Relaxed structures from a DFT study of gaseous Ir(PMe3); name: (trimethylphosphine)iridium

They can include metastable forms and fragments. An ion may have rearranged or come apart. Learned potentials proposed many of the starting structures.

The neutral form of Ir(PMe3) (3 C, 9 H, 1 Ir and 1 P atoms, doublet), relaxed in ωB97X-D3(BJ):
14
pbc="F F F"
Ir -0.893 -2.536 0.563
C -1.359 0.777 0.514
P -0.207 -0.583 0.131
C 1.31 -0.06 0.996
C 0.212 -0.253 -1.613
H -1.6 0.754 1.586
H -0.921 1.755 0.256
H -2.29 0.631 -0.051
H 2.124 -0.757 0.751
H 1.601 0.962 0.705
H 1.139 -0.098 2.081
H 0.568 0.781 -1.747
H -0.678 -0.418 -2.237
H 0.994 -0.955 -1.936

The cation of Ir(PMe3) (3 C, 9 H, 1 Ir and 1 P atoms, charge +1, triplet), relaxed in ωB97X-D3(BJ):
14
pbc="F F F"
Ir -0.895 -2.511 0.582
C -1.384 0.787 0.523
P -0.167 -0.477 0.109
C 1.336 -0.06 1.014
C 0.211 -0.275 -1.642
H -1.612 0.752 1.598
H -0.985 1.782 0.272
H -2.31 0.618 -0.046
H 2.138 -0.765 0.753
H 1.654 0.961 0.755
H 1.149 -0.115 2.096
H 0.558 0.752 -1.831
H -0.689 -0.467 -2.244
H 0.998 -0.982 -1.94

The anion of Ir(PMe3) (3 C, 9 H, 1 Ir and 1 P atoms, charge -1, singlet), relaxed in ωB97X-D3(BJ):
14
pbc="F F F"
Ir -0.907 -2.563 0.575
C -1.342 0.775 0.507
P -0.236 -0.667 0.15
C 1.299 -0.053 0.983
C 0.21 -0.247 -1.597
H -1.587 0.769 1.58
H -0.877 1.741 0.238
H -2.278 0.644 -0.056
H 2.126 -0.736 0.738
H 1.563 0.976 0.677
H 1.143 -0.087 2.072
H 0.557 0.796 -1.706
H -0.673 -0.412 -2.232
H 1 -0.937 -1.93
